Relaxed structures: Fm-3m NaBr(110) on R32 Ga7Te10(01-12)

6 cells of NaBr(110) on 1 of Ga7Te10(01-12), with [1-1-1] along [01-1-1]; the film is strained by +0.2% and −0.3% in the plane and +0.1% along its normal. The learned potential PET-MAD placed the film on the substrate, for up to three pairs of terminations. DFT then relaxed up to 6 Å on each side of the interface, with the rest of the substrate held and the rest of the film rigid, and the same atoms of each slab alone.

The interface (54 Br, 56 Ga, 54 Na and 80 Te atoms), relaxed in r2SCAN+rVV10:
244
Lattice="10.2237 0 0 0 14.3833 0 0 0 61.44" pbc="T T F"
Te 0.302 5.993 6.979
Te 7.864 12.611 7.809
Ga 4.647 3.674 7.873
Ga 9.065 10.288 8.089
Te 8.714 2.454 8.22
Te 7.324 8.446 8.201
Te 1.292 10.125 8.476
Te 4.728 0.679 8.581
Ga 9.472 0.109 8.664
Ga 1.19 7.513 8.731
Te 3.774 7.214 9.319
Te 2.015 3.575 9.45
Ga 6.684 1.876 9.797
Te 4.523 11.44 9.95
Te 1.132 13.74 10.256
Ga 2.994 1.349 10.439
Ga 6.935 12.198 10.352
Te 6.25 4.316 10.623
Ga 8.119 8.37 10.662
Ga 3.726 4.992 10.791
Te 10.017 6.6 10.924
Ga 4.259 9.128 11.078
Te 8.829 10.8 11.603
Te 7.218 0.077 11.728
Ga 9.834 0.29 12.268
Te 9.843 2.925 12.319
Te 6.194 7.913 12.435
Te 2.182 9.566 12.713
Te 3.702 1.228 12.943
Ga 1.039 7.192 13.181
Te 3.054 5.436 13.338
Ga 1.985 3.023 13.572
Ga 7.157 10.139 13.562
Te 5.43 11.927 14.184
Te 0.318 13.109 14.184
Ga 8.876 3.023 14.796
Ga 3.703 10.139 14.806
Te 7.806 5.436 15.03
Ga 9.821 7.192 15.188
Te 7.158 1.228 15.425
Te 8.678 9.566 15.655
Te 4.666 7.913 15.933
Ga 1.062 0.242 16.137
Te 1.009 2.889 16.053
Te 3.673 0 16.631
Te 2.024 10.773 16.782
Te 4.481 4.233 17.173
Ga 6.587 9.157 17.267
Te 0.924 6.572 17.429
Ga 6.927 4.984 17.512
Ga 2.798 8.413 17.774
Ga 7.956 1.222 17.86
Ga 3.827 12.176 18.122
Te 9.83 13.764 18.205
Ga 4.167 1.965 18.367
Te 6.273 11.425 18.461
Te 8.73 3.581 18.852
Te 7.081 7.192 19.003
Ga 9.692 7.434 19.497
Te 9.745 10.081 19.581
Te 6.088 0.721 19.701
Te 2.076 2.375 19.979
Te 3.596 8.42 20.209
Ga 0.933 0 20.447
Te 2.948 12.628 20.604
Ga 7.051 2.947 20.828
Ga 1.878 10.214 20.838
Te 5.324 4.735 21.45
Te 0.212 5.918 21.45
Ga 3.597 2.947 22.072
Ga 8.77 10.214 22.062
Te 7.7 12.628 22.296
Ga 9.715 0 22.454
Te 7.052 8.42 22.691
Te 8.572 2.375 22.921
Te 4.56 0.721 23.199
Te 0.903 10.081 23.319
Ga 0.956 7.434 23.403
Te 3.567 7.192 23.897
Te 1.918 3.581 24.048
Te 4.375 11.425 24.439
Ga 6.481 1.965 24.533
Te 0.818 13.764 24.695
Ga 6.821 12.176 24.778
Ga 2.692 1.222 25.04
Ga 7.85 8.413 25.126
Ga 3.721 4.984 25.388
Te 9.724 6.572 25.471
Ga 4.061 9.157 25.633
Te 6.167 4.233 25.727
Te 8.624 10.773 26.118
Te 6.975 0 26.269
Ga 9.586 0.242 26.763
Te 9.639 2.889 26.847
Te 5.982 7.913 26.967
Te 1.97 9.566 27.244
Te 3.49 1.228 27.475
Ga 0.827 7.192 27.712
Te 2.842 5.436 27.87
Ga 1.772 3.023 28.104
Ga 6.945 10.139 28.094
Te 5.218 11.927 28.716
Te 0.106 13.109 28.716
Ga 8.664 3.023 29.328
Ga 3.491 10.139 29.338
Te 7.594 5.436 29.561
Ga 9.609 7.192 29.719
Te 6.946 1.228 29.957
Te 8.466 9.566 30.187
Te 4.525 7.885 30.355
Ga 0.828 0.262 30.642
Te 0.784 2.905 30.592
Te 3.441 0.124 31.226
Te 1.817 10.743 31.441
Te 4.257 4.103 31.58
Ga 6.331 9.191 31.766
Ga 6.651 4.989 32.021
Te 0.683 6.526 31.994
Ga 2.689 8.279 32.212
Ga 7.679 1.29 32.438
Ga 3.739 12.243 32.533
Te 9.526 13.722 32.619
Te 6.106 11.42 33.041
Ga 3.797 2.032 33.115
Ga 9.207 7.985 33.272
Te 8.455 3.657 33.447
Te 6.763 7.217 33.557
Ga 1.661 10.335 34.3
Te 5.883 0.852 34.381
Ga 0.858 0.004 34.611
Te 1.769 2.394 34.749
Te 3.239 8.339 34.709
Te 9.361 10.018 34.771
Te 2.784 12.62 35.067
Ga 6.444 3.342 35.209
Te 4.608 4.998 35.48
Br 9.624 13.704 36.478
Br 7.749 3.558 37.475
Na 2.841 3.71 37.656
Br 0.944 6.064 37.699
Na 9.535 8.499 37.714
Na 3.047 10.674 37.749
Na 6.256 13.328 37.717
Br 4.419 1.167 37.837
Na 6.091 6.093 37.893
Br 7.73 10.893 37.925
Na 9.592 1.583 37.961
Br 4.571 8.434 37.998
Na 2.689 7.224 39.712
Br 1.056 9.805 39.681
Na 6.084 2.47 39.779
Na 9.653 4.965 39.806
Br 7.907 7.265 39.833
Na 9.428 12.05 39.839
Br 4.42 12.132 39.81
Br 7.898 0.152 39.861
Br 1.121 2.518 39.856
Br 4.449 4.848 39.917
Na 6.165 9.681 39.927
Na 2.883 0.184 39.956
Br 7.889 3.71 41.85
Br 1.041 13.297 41.834
Br 1.062 6.128 41.942
Na 6.16 6.115 41.928
Na 9.597 8.512 41.904
Na 2.76 10.88 41.906
Na 6.168 13.294 41.933
Br 4.492 1.32 42.006
Na 9.578 1.331 41.959
Na 2.776 3.736 41.977
Br 4.436 8.499 41.971
Br 7.873 10.898 41.991
Na 2.764 0.119 44.022
Br 7.875 0.119 44.022
Br 1.06 2.516 44.022
Na 6.172 2.516 44.022
Br 4.468 4.913 44.022
Na 9.579 4.913 44.022
Na 2.764 7.311 44.022
Br 7.875 7.311 44.022
Br 1.06 9.708 44.022
Na 6.172 9.708 44.022
Br 4.468 12.105 44.022
Na 9.579 12.105 44.022
Br 4.468 1.317 46.106
Na 9.579 1.317 46.106
Na 2.764 3.715 46.106
Br 7.875 3.715 46.106
Br 1.06 6.112 46.106
Na 6.172 6.112 46.106
Br 4.468 8.509 46.106
Na 9.579 8.509 46.106
Na 2.764 10.906 46.106
Br 7.875 10.906 46.106
Br 1.06 13.303 46.106
Na 6.172 13.303 46.106
Na 2.764 0.119 48.19
Br 7.875 0.119 48.19
Br 1.06 2.516 48.19
Na 6.172 2.516 48.19
Br 4.468 4.913 48.19
Na 9.579 4.913 48.19
Na 2.764 7.311 48.19
Br 7.875 7.311 48.19
Br 1.06 9.708 48.19
Na 6.172 9.708 48.19
Br 4.468 12.105 48.19
Na 9.579 12.105 48.19
Na 9.579 1.315 50.243
Na 2.764 3.712 50.243
Na 6.172 6.109 50.243
Na 9.579 8.507 50.243
Na 2.764 10.904 50.243
Na 6.172 13.301 50.243
Br 4.472 1.316 50.294
Br 7.88 3.713 50.294
Br 1.064 6.11 50.294
Br 4.472 8.507 50.294
Br 7.88 10.905 50.294
Br 1.064 13.302 50.294
Br 7.881 0.114 52.325
Br 1.065 2.511 52.325
Br 4.473 4.908 52.325
Br 7.881 7.305 52.325
Br 1.065 9.703 52.325
Br 4.473 12.1 52.325
Na 2.776 0.119 52.455
Na 6.184 2.516 52.455
Na 9.592 4.913 52.455
Na 2.776 7.311 52.455
Na 6.184 9.708 52.455
Na 9.592 12.105 52.455
Na 9.584 1.311 54.257
Na 2.768 3.708 54.257
Na 6.176 6.105 54.257
Na 9.584 8.502 54.257
Na 2.768 10.9 54.257
Na 6.176 13.297 54.257
Br 4.481 1.314 54.487
Br 7.889 3.711 54.487
Br 1.073 6.109 54.487
Br 4.481 8.506 54.487
Br 7.889 10.903 54.487
Br 1.073 13.3 54.487

The strained slab of Fm-3m NaBr(110) alone (54 Br and 54 Na atoms), relaxed in r2SCAN+rVV10:
108
Lattice="10.2237 0 0 0 14.3833 0 0 0 30.24" pbc="T T F"
Br 4.482 1.307 6.741
Br 7.887 3.711 6.741
Br 1.074 6.101 6.741
Br 4.477 8.505 6.738
Br 7.888 10.895 6.74
Br 1.068 13.298 6.74
Na 9.58 1.312 6.964
Na 2.77 3.7 6.965
Na 6.172 6.108 6.962
Na 9.586 8.496 6.964
Na 2.766 10.899 6.964
Na 6.18 13.29 6.963
Na 2.774 0.112 8.762
Na 6.183 2.513 8.762
Na 9.589 4.908 8.766
Na 2.773 7.306 8.76
Na 6.181 9.702 8.765
Na 9.587 12.098 8.762
Br 7.881 0.111 8.901
Br 1.066 2.506 8.902
Br 4.475 4.907 8.9
Br 7.88 7.301 8.9
Br 1.065 9.699 8.9
Br 4.473 12.097 8.899
Br 4.472 1.312 10.937
Br 7.882 3.707 10.935
Br 1.067 6.107 10.937
Br 4.473 8.505 10.936
Br 7.879 10.901 10.937
Br 1.065 13.295 10.936
Na 9.584 1.308 10.983
Na 2.765 3.709 10.985
Na 6.174 6.103 10.984
Na 9.581 8.503 10.985
Na 2.767 10.899 10.983
Na 6.173 13.3 10.986
Na 2.765 0.114 13.036
Br 7.876 0.114 13.036
Br 1.061 2.511 13.036
Na 6.173 2.511 13.036
Br 4.468 4.909 13.036
Na 9.58 4.909 13.036
Na 2.765 7.306 13.036
Br 7.876 7.306 13.036
Br 1.061 9.703 13.036
Na 6.173 9.703 13.036
Br 4.468 12.1 13.036
Na 9.58 12.1 13.036
Br 4.468 1.313 15.12
Na 9.58 1.313 15.12
Na 2.765 3.71 15.12
Br 7.876 3.71 15.12
Br 1.061 6.107 15.12
Na 6.173 6.107 15.12
Br 4.468 8.505 15.12
Na 9.58 8.505 15.12
Na 2.765 10.902 15.12
Br 7.876 10.902 15.12
Br 1.061 13.299 15.12
Na 6.173 13.299 15.12
Na 2.765 0.114 17.204
Br 7.876 0.114 17.204
Br 1.061 2.511 17.204
Na 6.173 2.511 17.204
Br 4.468 4.909 17.204
Na 9.58 4.909 17.204
Na 2.765 7.306 17.204
Br 7.876 7.306 17.204
Br 1.061 9.703 17.204
Na 6.173 9.703 17.204
Br 4.468 12.1 17.204
Na 9.58 12.1 17.204
Br 4.473 1.311 19.308
Na 9.58 1.31 19.257
Na 2.765 3.708 19.257
Br 7.881 3.708 19.308
Br 1.065 6.106 19.308
Na 6.172 6.105 19.257
Br 4.473 8.503 19.308
Na 9.58 8.502 19.257
Na 2.765 10.899 19.257
Br 7.881 10.9 19.308
Br 1.065 13.297 19.308
Na 6.172 13.296 19.257
Br 7.882 0.109 21.339
Br 1.066 2.506 21.339
Br 4.474 4.904 21.339
Br 7.882 7.301 21.339
Br 1.066 9.698 21.339
Br 4.474 12.095 21.339
Na 2.777 0.114 21.469
Na 6.185 2.511 21.469
Na 9.593 4.909 21.469
Na 2.777 7.306 21.469
Na 6.185 9.703 21.469
Na 9.593 12.1 21.469
Na 9.585 1.306 23.271
Na 2.769 3.703 23.271
Na 6.177 6.101 23.271
Na 9.585 8.498 23.271
Na 2.769 10.895 23.271
Na 6.177 13.292 23.271
Br 4.482 1.31 23.502
Br 7.89 3.707 23.502
Br 1.074 6.104 23.502
Br 4.482 8.501 23.502
Br 7.89 10.898 23.502
Br 1.074 13.296 23.502
